Relaxed structures: P63/mmc C(0001) on Cmce P(010)

11 cells of C(0001) on 4 of P(010), with [5-4-10] along [100]; the film is strained by +4.0% and −1.3% in the plane and +0.4% along its normal. The learned potential PET-MAD placed the film on the substrate, for up to three pairs of terminations. DFT then relaxed up to 6 Å on each side of the interface, with the rest of the substrate held and the rest of the film rigid, and the same atoms of each slab alone.

The interface (C88P80), relaxed in r2SCAN+rVV10:
168
Lattice="6.5743 0 0 0 8.9673 0 0 0 50.4" pbc="T T F"
P 3.279 0.436 6.561
P 6.566 0.436 6.561
P 1.636 1.893 6.568
P 4.923 1.893 6.568
P 3.279 4.92 6.561
P 6.566 4.92 6.561
P 1.636 6.376 6.568
P 4.923 6.376 6.568
P 1.636 2.674 8.658
P 4.923 2.674 8.658
P 3.278 4.137 8.653
P 6.565 4.137 8.653
P 1.636 7.158 8.658
P 4.923 7.158 8.658
P 3.278 8.621 8.653
P 6.565 8.621 8.653
P 1.644 0.387 11.873
P 4.931 0.387 11.873
P 0 1.855 11.873
P 3.287 1.855 11.873
P 1.644 4.871 11.873
P 4.931 4.871 11.873
P 0 6.339 11.873
P 3.287 6.339 11.873
P 0 2.629 13.984
P 3.287 2.629 13.984
P 1.644 4.097 13.984
P 4.931 4.097 13.984
P 0 7.112 13.984
P 3.287 7.112 13.984
P 1.644 8.58 13.984
P 4.931 8.58 13.984
P 0 0.387 17.203
P 3.287 0.387 17.203
P 1.644 1.855 17.203
P 4.931 1.855 17.203
P 0 4.871 17.203
P 3.287 4.871 17.203
P 1.644 6.339 17.203
P 4.931 6.339 17.203
P 1.644 2.629 19.314
P 4.931 2.629 19.314
P 0 4.097 19.314
P 3.287 4.097 19.314
P 1.644 7.112 19.314
P 4.931 7.112 19.314
P 0 8.58 19.314
P 3.287 8.58 19.314
P 1.644 0.387 22.533
P 4.931 0.387 22.533
P 0 1.855 22.533
P 3.287 1.855 22.533
P 1.644 4.871 22.533
P 4.931 4.871 22.533
P 0 6.339 22.533
P 3.287 6.339 22.533
P 0 2.629 24.644
P 3.287 2.629 24.644
P 1.644 4.097 24.644
P 4.931 4.097 24.644
P 0 7.112 24.644
P 3.287 7.112 24.644
P 1.644 8.58 24.644
P 4.931 8.58 24.644
P 0.001 0.312 27.846
P 3.289 0.31 27.842
P 1.645 1.783 27.837
P 4.931 1.783 27.838
P 0.008 4.794 27.837
P 3.298 4.797 27.835
P 1.652 6.267 27.834
P 4.942 6.269 27.839
P 3.291 4.025 29.949
P 1.65 7.037 29.949
P 1.648 2.553 29.951
P 4.932 2.551 29.954
P 0.001 4.021 29.952
P 4.94 7.041 29.954
P 0.009 8.508 29.961
P 3.294 8.507 29.957
C 3.209 0.113 33.45
C 5.996 0.661 33.449
C 4.407 4.188 33.448
C 0.62 4.738 33.444
C 2.016 5.004 33.442
C 4.806 5.551 33.438
C 6.202 5.821 33.436
C 2.417 6.367 33.439
C 3.812 6.634 33.438
C 0.024 7.185 33.436
C 1.422 7.449 33.44
C 4.204 8 33.443
C 5.601 8.264 33.442
C 1.812 8.815 33.446
C 0.818 0.929 33.45
C 3.607 1.476 33.453
C 5.003 1.742 33.455
C 1.216 2.292 33.457
C 2.613 2.557 33.457
C 5.401 3.107 33.454
C 0.223 3.374 33.455
C 3.009 3.921 33.45
C 3.273 0.074 36.782
C 4.67 0.34 36.783
C 0.885 0.891 36.783
C 2.282 1.157 36.783
C 5.07 1.704 36.784
C 6.466 1.973 36.783
C 2.68 2.521 36.783
C 4.077 2.786 36.784
C 0.291 3.337 36.783
C 1.688 3.604 36.783
C 4.473 4.15 36.783
C 5.87 4.417 36.782
C 2.082 4.968 36.782
C 3.479 5.231 36.782
C 6.265 5.782 36.781
C 1.087 6.049 36.782
C 3.873 6.596 36.781
C 5.27 6.862 36.781
C 1.481 7.414 36.782
C 2.879 7.677 36.781
C 5.664 8.226 36.781
C 0.486 8.495 36.782
C 3.217 0.111 40.128
C 6.003 0.66 40.128
C 0.827 0.927 40.128
C 3.612 1.475 40.128
C 5.01 1.742 40.128
C 1.222 2.29 40.128
C 2.62 2.557 40.128
C 5.405 3.105 40.128
C 0.229 3.372 40.128
C 3.015 3.921 40.128
C 4.413 4.188 40.128
C 0.624 4.736 40.128
C 2.022 5.003 40.128
C 4.808 5.551 40.128
C 6.206 5.818 40.128
C 2.417 6.366 40.128
C 3.815 6.633 40.128
C 0.026 7.181 40.128
C 1.424 7.448 40.128
C 4.21 7.997 40.128
C 5.608 8.264 40.128
C 1.819 8.812 40.128
C 3.232 0.032 43.675
C 4.63 0.299 43.675
C 0.841 0.847 43.675
C 2.239 1.114 43.675
C 5.025 1.662 43.675
C 6.423 1.929 43.675
C 2.634 2.478 43.675
C 4.032 2.744 43.675
C 0.243 3.293 43.675
C 1.642 3.559 43.675
C 4.427 4.108 43.675
C 5.825 4.375 43.675
C 2.036 4.923 43.675
C 3.434 5.19 43.675
C 6.22 5.738 43.675
C 1.044 6.005 43.675
C 3.829 6.554 43.675
C 5.228 6.82 43.675
C 1.439 7.369 43.675
C 2.837 7.636 43.675
C 5.622 8.184 43.675
C 0.446 8.451 43.675

The strained slab of P63/mmc C(0001) alone (C88), relaxed in r2SCAN+rVV10:
88
Lattice="6.5743 0 0 0 8.9673 0 0 0 24" pbc="T T F"
C 3.27 0.121 6.973
C 6.057 0.67 6.972
C 0.88 0.936 6.97
C 3.667 1.485 6.971
C 5.064 1.752 6.967
C 1.274 2.3 6.965
C 2.671 2.567 6.971
C 5.458 3.117 6.971
C 0.281 3.382 6.976
C 3.067 3.932 6.969
C 4.464 4.199 6.969
C 0.676 4.746 6.972
C 2.072 5.015 6.968
C 4.859 5.562 6.972
C 6.256 5.829 6.968
C 2.469 6.378 6.973
C 3.865 6.644 6.973
C 0.08 7.194 6.968
C 1.477 7.46 6.967
C 4.264 8.007 6.966
C 5.66 8.275 6.971
C 1.874 8.823 6.971
C 3.344 0.108 10.352
C 4.741 0.376 10.352
C 0.955 0.923 10.351
C 2.351 1.191 10.352
C 5.139 1.738 10.351
C 6.537 2.006 10.352
C 2.748 2.554 10.351
C 4.146 2.821 10.351
C 0.359 3.371 10.352
C 1.756 3.636 10.352
C 4.543 4.186 10.351
C 5.94 4.452 10.352
C 2.151 5 10.352
C 3.548 5.266 10.352
C 6.335 5.816 10.351
C 1.158 6.082 10.351
C 3.943 6.63 10.352
C 5.34 6.898 10.352
C 1.552 7.445 10.352
C 2.948 7.711 10.353
C 5.735 8.262 10.35
C 0.558 8.527 10.351
C 3.287 0.138 13.735
C 6.073 0.687 13.735
C 0.896 0.954 13.735
C 3.682 1.502 13.735
C 5.08 1.769 13.735
C 1.291 2.317 13.735
C 2.689 2.584 13.735
C 5.475 3.132 13.735
C 0.299 3.399 13.735
C 3.084 3.948 13.735
C 4.482 4.215 13.735
C 0.694 4.763 13.735
C 2.092 5.03 13.735
C 4.878 5.578 13.735
C 6.276 5.845 13.735
C 2.487 6.393 13.735
C 3.885 6.66 13.735
C 0.096 7.208 13.735
C 1.494 7.475 13.735
C 4.28 8.024 13.735
C 5.678 8.291 13.735
C 1.889 8.839 13.735
C 3.301 0.059 17.282
C 4.7 0.326 17.282
C 0.911 0.874 17.282
C 2.309 1.141 17.282
C 5.095 1.689 17.282
C 6.493 1.956 17.282
C 2.704 2.505 17.282
C 4.102 2.771 17.282
C 0.313 3.32 17.282
C 1.711 3.586 17.282
C 4.497 4.135 17.282
C 5.895 4.402 17.282
C 2.106 4.95 17.282
C 3.504 5.217 17.282
C 6.29 5.765 17.282
C 1.114 6.032 17.282
C 3.899 6.581 17.282
C 5.297 6.847 17.282
C 1.508 7.396 17.282
C 2.907 7.662 17.282
C 5.692 8.211 17.282
C 0.516 8.478 17.282
